Relaxed structures: P-62m Pd2Ge(10-10) on Pm-3m HoMg(100)

5 cells of Pd2Ge(10-10) on 8 of HoMg(100), with [1-213] along [010]; the film is strained by +1.0% and −3.4% in the plane and +2.0% along its normal. The learned potential PET-MAD placed the film on the substrate, for up to three pairs of terminations. DFT then relaxed up to 6 Å on each side of the interface, with the rest of the substrate held and the rest of the film rigid, and the same atoms of each slab alone.

The interface (30 Ge, 32 Ho, 32 Mg and 60 Pd atoms), relaxed in r2SCAN+rVV10:
154
Lattice="7.5273 0 0 0 15.0547 0 0 0 40.32" pbc="T T F"
Mg 1.881 1.882 7.403
Mg 5.645 1.882 7.403
Mg 1.881 5.645 7.403
Mg 5.645 5.645 7.403
Mg 1.881 9.409 7.403
Mg 5.645 9.409 7.403
Mg 1.881 13.172 7.403
Mg 5.645 13.172 7.403
Ho 3.762 0 9.377
Ho 7.525 0 9.377
Ho 3.762 3.763 9.377
Ho 7.525 3.763 9.377
Ho 3.762 7.527 9.377
Ho 7.525 7.527 9.377
Ho 3.762 11.291 9.377
Ho 7.525 11.291 9.377
Mg 1.883 1.881 11.304
Mg 5.647 1.881 11.304
Mg 1.883 5.645 11.304
Mg 5.647 5.645 11.304
Mg 1.883 9.409 11.304
Mg 5.647 9.409 11.304
Mg 1.883 13.172 11.304
Mg 5.647 13.172 11.304
Ho 0 0 13.197
Ho 3.764 0 13.197
Ho 0 3.764 13.197
Ho 3.764 3.764 13.197
Ho 0 7.527 13.197
Ho 3.764 7.527 13.197
Ho 0 11.291 13.197
Ho 3.764 11.291 13.197
Mg 1.882 1.882 15.079
Mg 5.646 1.882 15.079
Mg 1.882 5.646 15.079
Mg 5.646 5.646 15.079
Mg 1.882 9.409 15.079
Mg 5.646 9.409 15.079
Mg 1.882 13.173 15.079
Mg 5.646 13.173 15.079
Ho 3.745 0.049 16.938
Ho 3.721 3.811 16.946
Ho 3.77 11.264 16.927
Ho 0.082 3.782 17.027
Ho 0.019 7.459 16.968
Ho 3.807 7.563 16.993
Ho 7.476 11.297 16.975
Ho 7.483 14.983 16.976
Mg 5.633 1.938 18.643
Mg 1.829 9.378 18.708
Mg 1.952 13.206 18.72
Mg 5.686 5.644 18.868
Mg 5.336 13.188 19.031
Mg 1.753 1.715 19.054
Mg 2.101 5.755 19.083
Mg 5.779 9.354 19.082
Ho 3.8 3.488 20.714
Ho 0.08 11.789 20.816
Ho 3.493 10.865 20.908
Ho 6.864 0.326 20.985
Ho 0.129 3.967 20.973
Ho 0.483 7.717 21.075
Ho 3.251 14.68 21.279
Ho 4.248 7.254 21.355
Pd 5.892 9.778 21.832
Pd 5.34 12.709 21.773
Pd 1.738 1.985 21.967
Pd 2.314 5.441 22.059
Ge 5.301 4.599 22.841
Ge 0.994 10.098 22.911
Ge 2.106 12.494 22.932
Pd 0.815 14.594 22.91
Ge 4.167 1.735 23.057
Pd 6.679 2.344 23.165
Pd 7.44 5.817 23.27
Pd 2.343 8.075 23.345
Ge 6.246 7.974 23.478
Pd 5.444 14.634 23.533
Pd 4.051 11.047 23.658
Pd 3.387 3.82 24.408
Pd 4.531 6.527 24.395
Pd 2.22 1.063 24.672
Pd 6.543 10.109 24.68
Ge 2.092 5.945 24.769
Pd 0.43 12.765 24.781
Ge 0.908 3.235 24.882
Ge 7.226 0.452 25.033
Ge 4.002 9 25.027
Ge 5.536 12.503 24.981
Pd 3.235 13.477 25.091
Pd 1.833 10.309 25.246
Pd 6.205 4.31 25.278
Pd 4.941 1.538 25.418
Pd 0.257 7.549 25.424
Ge 3.286 0.311 26.881
Pd 2.361 2.693 26.936
Pd 0.966 5.182 26.919
Pd 3.735 5.606 26.877
Ge 6.175 6.276 26.892
Pd 4.077 11.189 26.885
Ge 1.795 12.316 26.88
Pd 5.557 14.21 26.92
Pd 7.136 2.175 27.033
Ge 4.722 3.362 27.007
Pd 5.43 8.624 26.958
Ge 0.255 9.419 26.985
Pd 6.863 11.699 27.021
Pd 0.908 14.656 26.96
Pd 2.618 8.182 27.057
Pd 4.809 1.424 28.552
Pd 6.314 4.435 28.552
Pd 0.293 7.446 28.552
Pd 1.798 10.457 28.552
Pd 3.304 13.468 28.552
Ge 7.019 0.321 28.905
Ge 0.997 3.332 28.905
Ge 2.503 6.343 28.905
Ge 4.008 9.353 28.905
Ge 5.513 12.364 28.905
Pd 2.051 0.918 29.228
Pd 3.557 3.929 29.228
Pd 5.062 6.94 29.228
Pd 6.568 9.951 29.228
Pd 0.546 12.962 29.228
Pd 6.634 2.391 30.497
Pd 0.612 5.402 30.497
Pd 2.117 8.413 30.497
Pd 3.623 11.424 30.497
Pd 5.128 14.435 30.497
Ge 4.049 1.803 30.877
Ge 5.554 4.814 30.877
Ge 7.06 7.825 30.877
Ge 1.038 10.836 30.877
Ge 2.543 13.847 30.877
Pd 1.803 2.926 31.235
Pd 3.309 5.937 31.235
Pd 4.814 8.948 31.235
Pd 6.32 11.959 31.235
Pd 0.298 14.97 31.235
Pd 2.68 0.606 32.554
Pd 4.185 3.617 32.554
Pd 5.691 6.628 32.554
Pd 7.196 9.639 32.554
Pd 1.174 12.65 32.554
Pd 5.535 1.062 32.782
Pd 7.041 4.073 32.782
Pd 1.019 7.084 32.782
Pd 2.524 10.095 32.782
Pd 4.03 13.106 32.782
Ge 0.372 1.762 32.877
Ge 1.877 4.773 32.877
Ge 3.383 7.784 32.877
Ge 4.888 10.795 32.877
Ge 6.394 13.806 32.877

The strained slab of P-62m Pd2Ge(10-10) alone (30 Ge and 60 Pd atoms), relaxed in r2SCAN+rVV10:
90
Lattice="7.5273 0 0 0 15.0547 0 0 0 24" pbc="T T F"
Pd 1.853 3.033 6.936
Pd 3.215 5.765 6.928
Pd 4.906 9.123 6.925
Pd 6.279 11.877 6.936
Pd 0.287 14.947 6.927
Ge 4.022 1.869 7.277
Ge 5.474 4.807 7.276
Ge 7.068 7.957 7.274
Ge 0.973 10.815 7.277
Ge 2.518 13.937 7.277
Pd 6.553 2.46 7.581
Pd 0.403 5.522 7.566
Pd 2.097 8.444 7.571
Pd 3.437 11.55 7.574
Pd 5.022 14.502 7.562
Pd 5.118 6.928 8.772
Pd 0.624 12.912 8.826
Pd 2.077 0.929 8.85
Pd 3.605 3.894 8.922
Pd 6.607 9.956 8.935
Ge 6.998 0.315 9.133
Ge 0.973 3.36 9.132
Ge 2.497 6.37 9.128
Ge 3.995 9.352 9.127
Ge 5.509 12.416 9.13
Pd 4.816 1.417 9.607
Pd 6.309 4.43 9.618
Pd 0.311 7.477 9.607
Pd 1.806 10.423 9.612
Pd 3.315 13.499 9.618
Pd 2.307 2.675 11.137
Pd 1.075 5.196 11.133
Pd 3.844 5.711 11.122
Ge 6.239 6.37 11.133
Pd 5.317 8.67 11.126
Pd 4.087 11.204 11.134
Pd 6.848 11.742 11.135
Ge 1.726 12.38 11.138
Pd 0.815 14.704 11.12
Ge 3.204 0.36 11.159
Pd 7.081 2.166 11.169
Ge 4.713 3.357 11.169
Pd 2.561 8.197 11.198
Ge 0.187 9.392 11.178
Pd 5.579 14.232 11.177
Pd 4.786 1.444 12.746
Pd 6.292 4.455 12.746
Pd 0.27 7.466 12.746
Pd 1.775 10.477 12.746
Pd 3.281 13.488 12.746
Ge 6.996 0.341 13.099
Ge 0.974 3.352 13.099
Ge 2.48 6.363 13.099
Ge 3.985 9.374 13.099
Ge 5.491 12.385 13.099
Pd 2.029 0.939 13.422
Pd 3.534 3.949 13.422
Pd 5.04 6.96 13.422
Pd 6.545 9.971 13.422
Pd 0.523 12.982 13.422
Pd 6.611 2.412 14.69
Pd 0.589 5.423 14.69
Pd 2.095 8.434 14.69
Pd 3.6 11.445 14.69
Pd 5.106 14.456 14.69
Ge 4.026 1.824 15.071
Ge 5.532 4.835 15.071
Ge 7.037 7.846 15.071
Ge 1.015 10.857 15.071
Ge 2.521 13.868 15.071
Pd 1.781 2.947 15.428
Pd 3.286 5.957 15.428
Pd 4.792 8.968 15.428
Pd 6.297 11.979 15.428
Pd 0.276 14.99 15.428
Pd 2.657 0.626 16.747
Pd 4.163 3.637 16.747
Pd 5.668 6.648 16.747
Pd 7.174 9.659 16.747
Pd 1.152 12.67 16.747
Pd 5.513 1.082 16.976
Pd 7.018 4.093 16.976
Pd 0.996 7.104 16.976
Pd 2.502 10.115 16.976
Pd 4.007 13.126 16.976
Ge 0.349 1.782 17.071
Ge 1.855 4.793 17.071
Ge 3.36 7.804 17.071
Ge 4.866 10.815 17.071
Ge 6.371 13.826 17.071

The interface (30 Ge, 32 Ho, 32 Mg and 60 Pd atoms), relaxed in r2SCAN+rVV10:
154
Lattice="7.5273 0 0 0 15.0547 0 0 0 40.32" pbc="T T F"
Mg 1.881 1.882 7.36
Mg 5.645 1.882 7.36
Mg 1.881 5.645 7.36
Mg 5.645 5.645 7.36
Mg 1.881 9.409 7.36
Mg 5.645 9.409 7.36
Mg 1.881 13.172 7.36
Mg 5.645 13.172 7.36
Ho 3.762 0 9.334
Ho 7.525 0 9.334
Ho 3.762 3.763 9.334
Ho 7.525 3.763 9.334
Ho 3.762 7.527 9.334
Ho 7.525 7.527 9.334
Ho 3.762 11.291 9.334
Ho 7.525 11.291 9.334
Mg 1.883 1.881 11.261
Mg 5.647 1.881 11.261
Mg 1.883 5.645 11.261
Mg 5.647 5.645 11.261
Mg 1.883 9.409 11.261
Mg 5.647 9.409 11.261
Mg 1.883 13.172 11.261
Mg 5.647 13.172 11.261
Ho 0 0 13.154
Ho 3.764 0 13.154
Ho 0 3.764 13.154
Ho 3.764 3.764 13.154
Ho 0 7.527 13.154
Ho 3.764 7.527 13.154
Ho 0 11.291 13.154
Ho 3.764 11.291 13.154
Mg 1.882 1.882 15.036
Mg 5.646 1.882 15.036
Mg 1.882 5.646 15.036
Mg 5.646 5.646 15.036
Mg 1.882 9.409 15.036
Mg 5.646 9.409 15.036
Mg 1.882 13.173 15.036
Mg 5.646 13.173 15.036
Ho 0.001 0.011 16.898
Ho 0.025 7.518 16.868
Ho 3.738 7.452 16.918
Ho 0.004 11.256 16.932
Ho 3.763 11.341 16.857
Ho 3.768 15.041 16.917
Ho 0.028 3.79 17.001
Ho 3.763 3.775 16.994
Mg 2.023 9.417 18.736
Mg 5.501 9.363 18.659
Mg 5.682 13.142 18.772
Mg 1.815 13.186 18.776
Mg 1.913 1.788 18.898
Mg 5.692 5.741 18.918
Mg 5.68 1.822 18.951
Mg 1.9 5.714 19.014
Ho 0.118 7.793 20.524
Ho 7.347 11.115 20.716
Ho 3.676 11.279 20.661
Ho 3.865 14.797 20.921
Ho 3.833 4.039 20.973
Ho 0.16 3.626 21.139
Ho 7.461 14.679 21.146
Ho 3.802 7.79 21.337
Pd 5.6 1.688 21.549
Pd 1.505 5.999 21.936
Ge 6.206 6.104 22.256
Pd 1.724 9.615 22.299
Pd 5.559 12.802 22.411
Pd 2.737 12.659 22.751
Ge 6.633 8.999 22.899
Ge 2.077 0.023 23.126
Ge 3.568 2.094 23.062
Pd 4.442 10.176 23.065
Pd 5.76 3.801 23.166
Pd 3.873 5.796 23.194
Ge 0.393 12.157 23.263
Pd 0.069 1.438 23.366
Pd 1.81 3.784 23.478
Ge 6.197 14.73 24.482
Pd 6.946 5.618 24.743
Ge 1.849 6.017 24.687
Pd 5.273 7.848 24.744
Ge 3 8.83 24.653
Pd 0.597 8.259 24.78
Pd 6.634 10.733 24.841
Pd 3.797 14.342 24.848
Pd 1.971 11.071 24.944
Ge 4.36 11.965 24.855
Pd 5.11 1.905 24.996
Ge 7.373 3.132 25.111
Pd 0.914 13.811 25.07
Pd 2.269 1.679 25.217
Pd 4.238 4.615 25.542
Pd 6.048 13.06 26.439
Pd 7.442 0.973 26.485
Pd 1.573 4.156 26.482
Pd 3.123 7.074 26.477
Pd 4.459 9.991 26.483
Ge 5.477 6.201 26.841
Ge 6.755 8.978 26.829
Ge 0.671 11.876 26.895
Ge 2.25 14.927 26.937
Ge 3.709 2.764 26.967
Pd 0.404 6.591 27.212
Pd 1.787 9.476 27.237
Pd 3.289 12.54 27.17
Pd 4.844 0.398 27.309
Pd 6.345 3.531 27.29
Pd 1.839 1.983 28.459
Pd 3.344 4.994 28.459
Pd 4.85 8.005 28.459
Pd 6.355 11.016 28.459
Pd 0.333 14.027 28.459
Ge 6.742 1.416 28.827
Ge 0.72 4.427 28.827
Ge 2.226 7.438 28.827
Ge 3.731 10.449 28.827
Ge 5.237 13.46 28.827
Pd 4.551 2.51 29.22
Pd 6.056 5.521 29.22
Pd 0.035 8.531 29.22
Pd 1.54 11.542 29.22
Pd 3.046 14.553 29.22
Pd 0.652 0.695 30.69
Pd 2.158 3.706 30.69
Pd 3.663 6.717 30.69
Pd 5.169 9.728 30.69
Pd 6.674 12.739 30.69
Pd 5.335 0.236 30.827
Pd 6.841 3.247 30.827
Pd 0.819 6.258 30.827
Pd 2.324 9.269 30.827
Pd 3.83 12.28 30.827
Ge 3.038 1.384 30.879
Ge 4.544 4.394 30.879
Ge 6.049 7.405 30.879
Ge 0.028 10.416 30.879
Ge 1.533 13.427 30.879
Pd 4.54 2.515 32.476
Pd 6.045 5.526 32.476
Pd 0.023 8.537 32.476
Pd 1.529 11.548 32.476
Pd 3.034 14.559 32.476
Ge 6.755 1.408 32.683
Ge 0.733 4.419 32.683
Ge 2.239 7.43 32.683
Ge 3.744 10.441 32.683
Ge 5.249 13.452 32.683
Pd 1.599 2.102 32.913
Pd 3.105 5.113 32.913
Pd 4.61 8.124 32.913
Pd 6.116 11.135 32.913
Pd 0.094 14.146 32.913

The strained slab of P-62m Pd2Ge(10-10) alone (30 Ge and 60 Pd atoms), relaxed in r2SCAN+rVV10:
90
Lattice="7.5273 0 0 0 15.0547 0 0 0 24" pbc="T T F"
Pd 4.662 0.61 6.948
Pd 1.684 9.601 6.925
Pd 6.088 3.561 7.008
Pd 0.022 6.664 7.042
Pd 3.007 12.644 7.061
Ge 3.705 2.897 7.199
Ge 5.208 5.858 7.182
Ge 6.812 9.045 7.172
Ge 0.658 11.844 7.198
Ge 2.288 15.021 7.169
Pd 0.061 1.039 7.401
Pd 2.985 6.927 7.419
Pd 4.584 10.131 7.422
Pd 1.497 4.015 7.486
Pd 5.972 12.942 7.454
Pd 5.362 7.763 8.943
Ge 3.07 8.881 8.923
Ge 6.067 14.917 8.935
Pd 0.841 13.762 8.968
Pd 2.295 1.74 9.111
Ge 7.496 2.868 9.051
Pd 3.81 4.727 9.115
Ge 1.467 5.924 9.057
Ge 4.448 11.933 9.101
Pd 5.105 2.169 9.222
Pd 6.617 5.198 9.215
Pd 0.653 8.292 9.203
Pd 6.796 10.77 9.18
Pd 2.075 11.166 9.223
Pd 3.66 14.303 9.2
Pd 3.066 7.039 10.646
Pd 0.016 0.937 10.659
Pd 1.521 4.005 10.676
Pd 4.517 9.966 10.667
Pd 6.069 13.08 10.659
Ge 3.717 2.9 11.085
Ge 5.229 5.92 11.075
Ge 6.735 8.916 11.075
Ge 0.71 11.945 11.083
Ge 2.225 14.948 11.068
Pd 6.367 3.441 11.449
Pd 0.345 6.491 11.43
Pd 3.348 12.496 11.425
Pd 4.864 0.451 11.473
Pd 1.857 9.469 11.485
Pd 1.829 1.965 12.632
Pd 3.334 4.976 12.632
Pd 4.84 7.987 12.632
Pd 6.345 10.998 12.632
Pd 0.324 14.009 12.632
Ge 6.733 1.398 13.001
Ge 0.711 4.409 13.001
Ge 2.216 7.42 13.001
Ge 3.722 10.431 13.001
Ge 5.227 13.442 13.001
Pd 4.541 2.491 13.393
Pd 6.047 5.502 13.393
Pd 0.025 8.513 13.393
Pd 1.53 11.524 13.393
Pd 3.036 14.535 13.393
Pd 0.642 0.677 14.863
Pd 2.148 3.688 14.863
Pd 3.653 6.699 14.863
Pd 5.159 9.709 14.863
Pd 6.664 12.72 14.863
Pd 5.325 0.218 15
Pd 6.831 3.229 15
Pd 0.809 6.24 15
Pd 2.314 9.251 15
Pd 3.82 12.262 15
Ge 3.029 1.365 15.052
Ge 4.534 4.376 15.052
Ge 6.04 7.387 15.052
Ge 0.018 10.398 15.052
Ge 1.523 13.409 15.052
Pd 4.53 2.497 16.649
Pd 6.036 5.508 16.649
Pd 0.014 8.519 16.649
Pd 1.519 11.53 16.649
Pd 3.025 14.541 16.649
Ge 6.745 1.39 16.856
Ge 0.723 4.401 16.856
Ge 2.229 7.411 16.856
Ge 3.734 10.422 16.856
Ge 5.24 13.433 16.856
Pd 1.589 2.084 17.086
Pd 3.095 5.095 17.086
Pd 4.6 8.106 17.086
Pd 6.106 11.117 17.086
Pd 0.084 14.127 17.086

The interface (30 Ge, 32 Ho, 32 Mg and 60 Pd atoms), relaxed in r2SCAN+rVV10:
154
Lattice="7.5273 0 0 0 15.0547 0 0 0 40.32" pbc="T T F"
Mg 1.881 1.882 7.267
Mg 5.645 1.882 7.267
Mg 1.881 5.645 7.267
Mg 5.645 5.645 7.267
Mg 1.881 9.409 7.267
Mg 5.645 9.409 7.267
Mg 1.881 13.172 7.267
Mg 5.645 13.172 7.267
Ho 3.762 0 9.241
Ho 7.525 0 9.241
Ho 3.762 3.763 9.241
Ho 7.525 3.763 9.241
Ho 3.762 7.527 9.241
Ho 7.525 7.527 9.241
Ho 3.762 11.291 9.241
Ho 7.525 11.291 9.241
Mg 1.883 1.881 11.168
Mg 5.647 1.881 11.168
Mg 1.883 5.645 11.168
Mg 5.647 5.645 11.168
Mg 1.883 9.409 11.168
Mg 5.647 9.409 11.168
Mg 1.883 13.172 11.168
Mg 5.647 13.172 11.168
Ho 0 0 13.06
Ho 3.764 0 13.06
Ho 0 3.764 13.06
Ho 3.764 3.764 13.06
Ho 0 7.527 13.06
Ho 3.764 7.527 13.06
Ho 0 11.291 13.06
Ho 3.764 11.291 13.06
Mg 1.882 1.882 14.942
Mg 5.646 1.882 14.942
Mg 1.882 5.646 14.942
Mg 5.646 5.646 14.942
Mg 1.882 9.409 14.942
Mg 5.646 9.409 14.942
Mg 1.882 13.173 14.942
Mg 5.646 13.173 14.942
Ho 3.793 11.284 16.734
Ho 3.734 0.029 16.773
Ho 0.025 3.795 16.829
Ho 7.499 11.293 16.803
Ho 3.752 3.804 16.905
Ho 3.748 7.472 16.869
Ho 0.014 7.578 16.905
Ho 7.49 14.99 16.87
Mg 1.934 13.095 18.629
Mg 1.811 1.855 18.699
Mg 5.667 1.908 18.667
Mg 5.545 9.434 18.706
Mg 2.01 9.56 18.693
Mg 5.752 5.665 18.833
Mg 5.42 13.124 18.758
Mg 1.821 5.669 18.958
Ho 3.729 0.016 20.491
Ho 7.253 11.384 20.475
Ho 7.492 14.873 20.709
Ho 0.059 3.579 20.814
Ho 3.662 3.735 20.771
Ho 3.881 7.611 20.803
Ho 0.387 7.856 20.848
Ho 3.48 11.378 21.226
Pd 5.378 13.208 21.721
Pd 1.775 5.622 21.784
Pd 1.689 1.385 22.34
Ge 2.186 13.853 22.547
Pd 5.906 10.114 22.609
Ge 6.062 7.615 22.821
Ge 1.048 10.252 22.784
Ge 4.264 1.415 22.887
Ge 5.629 4.52 22.867
Pd 0.166 12.599 22.954
Pd 3.258 9.163 23.12
Pd 6.545 0.271 23.246
Pd 3.97 6.393 23.26
Pd 3.217 3.686 23.39
Pd 0.431 3.567 23.469
Pd 4.015 14.338 24.188
Pd 0.673 8.393 24.313
Pd 2.552 11.766 24.278
Pd 6.981 5.887 24.445
Pd 5.6 2.566 24.53
Ge 1.825 5.08 24.848
Ge 4.703 10.684 24.758
Ge 6.191 13.334 24.803
Ge 0.355 1.591 24.883
Pd 1.233 14.259 25.022
Ge 2.889 7.642 25.06
Pd 5.427 8.217 25.108
Pd 2.894 1.714 25.238
Pd 7.292 10.963 25.176
Pd 4.523 4.95 25.537
Pd 5.622 0.479 26.423
Pd 2.57 9.739 26.44
Pd 7.169 3.706 26.502
Pd 4.219 12.61 26.463
Pd 1.105 6.657 26.608
Ge 1.664 12.112 26.718
Ge 4.599 2.848 26.84
Ge 6.171 6.15 26.847
Ge 0.065 9.021 26.79
Ge 3.104 14.858 26.762
Pd 2.39 4.04 27.091
Pd 6.995 13.125 27.128
Pd 0.922 1.071 27.19
Pd 3.907 7.157 27.215
Pd 5.398 10.116 27.156
Ge 6.866 -0.001 28.754
Pd 3.215 1.823 28.761
Pd 5.987 2.321 28.796
Ge 0.845 3.01 28.754
Pd 4.72 4.834 28.761
Pd 7.492 5.332 28.796
Ge 2.35 6.021 28.754
Pd 6.226 7.845 28.761
Pd 1.47 8.342 28.796
Ge 3.855 9.031 28.754
Pd 0.204 10.856 28.761
Pd 2.975 11.353 28.796
Ge 5.361 12.042 28.754
Pd 1.709 13.867 28.761
Pd 4.481 14.364 28.796
Pd 0.92 1.088 30.311
Pd 2.425 4.099 30.311
Pd 3.931 7.11 30.311
Pd 5.436 10.121 30.311
Pd 6.942 13.132 30.311
Ge 4.62 3.002 30.778
Ge 6.125 6.013 30.778
Ge 0.103 9.024 30.778
Ge 1.609 12.035 30.778
Ge 3.114 15.046 30.778
Pd 5.742 0.559 31.052
Pd 7.247 3.57 31.052
Pd 1.225 6.581 31.052
Pd 2.731 9.592 31.052
Pd 4.236 12.603 31.052
Pd 2.629 2.111 32.305
Pd 4.134 5.122 32.305
Pd 5.64 8.133 32.305
Pd 7.145 11.144 32.305
Pd 1.123 14.155 32.305
Ge 0.1 1.502 32.632
Ge 1.606 4.513 32.632
Ge 3.111 7.524 32.632
Ge 4.617 10.535 32.632
Ge 6.122 13.546 32.632
Pd 5.436 2.595 32.992
Pd 6.941 5.605 32.992
Pd 0.919 8.616 32.992
Pd 2.425 11.627 32.992
Pd 3.93 14.638 32.992

The strained slab of P-62m Pd2Ge(10-10) alone (30 Ge and 60 Pd atoms), relaxed in r2SCAN+rVV10:
90
Lattice="7.5273 0 0 0 15.0547 0 0 0 24" pbc="T T F"
Ge 4.021 1.438 6.942
Ge 5.517 4.442 6.932
Ge 1.027 10.459 6.936
Pd 1.647 0.774 7.006
Pd 3.144 3.756 7.016
Pd 4.619 6.738 7.006
Ge 6.979 7.469 6.952
Pd 6.174 9.817 7.009
Pd 0.108 12.753 7.012
Ge 2.468 13.493 6.95
Pd 1.752 6.319 7.245
Pd 4.771 12.361 7.238
Pd 6.303 0.294 7.276
Pd 0.277 3.328 7.256
Pd 3.303 9.332 7.289
Pd 5.449 2.602 8.599
Pd 6.939 5.612 8.607
Pd 0.918 8.613 8.595
Pd 2.437 11.639 8.603
Pd 3.93 14.641 8.6
Ge 0.181 1.498 8.93
Ge 1.683 4.5 8.93
Ge 3.167 7.487 8.93
Ge 4.707 10.543 8.929
Ge 6.186 13.513 8.93
Pd 2.755 2.061 9.302
Pd 4.253 5.069 9.306
Pd 5.73 8.098 9.267
Pd 7.284 11.085 9.317
Pd 1.22 14.118 9.273
Pd 5.705 0.582 10.58
Pd 7.213 3.598 10.584
Pd 1.194 6.603 10.584
Pd 2.69 9.617 10.578
Pd 4.209 12.628 10.586
Ge 4.623 3.001 10.913
Ge 6.126 6.025 10.913
Ge 0.099 9.015 10.909
Ge 1.615 12.045 10.913
Ge 3.11 15.044 10.91
Pd 0.917 1.095 11.261
Pd 2.423 4.104 11.263
Pd 3.93 7.122 11.261
Pd 5.432 10.124 11.261
Pd 6.944 13.142 11.261
Ge 6.863 0.009 12.844
Ge 0.842 3.02 12.844
Ge 2.347 6.031 12.844
Ge 3.852 9.041 12.844
Ge 5.358 12.052 12.844
Pd 3.212 1.833 12.851
Pd 5.984 2.331 12.885
Pd 4.717 4.844 12.851
Pd 7.489 5.342 12.885
Pd 6.223 7.855 12.851
Pd 1.467 8.353 12.885
Pd 0.201 10.866 12.851
Pd 2.972 11.363 12.885
Pd 1.706 13.877 12.851
Pd 4.478 14.374 12.885
Pd 0.917 1.098 14.401
Pd 2.422 4.109 14.401
Pd 3.928 7.12 14.401
Pd 5.433 10.131 14.401
Pd 6.939 13.142 14.401
Ge 3.111 0.001 14.868
Ge 4.617 3.012 14.868
Ge 6.122 6.023 14.868
Ge 0.1 9.034 14.868
Ge 1.606 12.045 14.868
Pd 5.739 0.569 15.141
Pd 7.244 3.58 15.141
Pd 1.222 6.591 15.141
Pd 2.728 9.602 15.141
Pd 4.233 12.613 15.141
Pd 2.626 2.121 16.394
Pd 4.131 5.132 16.394
Pd 5.637 8.143 16.394
Pd 7.142 11.154 16.394
Pd 1.12 14.165 16.394
Ge 0.097 1.512 16.721
Ge 1.603 4.523 16.721
Ge 3.108 7.534 16.721
Ge 4.614 10.545 16.721
Ge 6.119 13.556 16.721
Pd 5.433 2.605 17.082
Pd 6.938 5.615 17.082
Pd 0.916 8.626 17.082
Pd 2.422 11.637 17.082
Pd 3.927 14.648 17.082
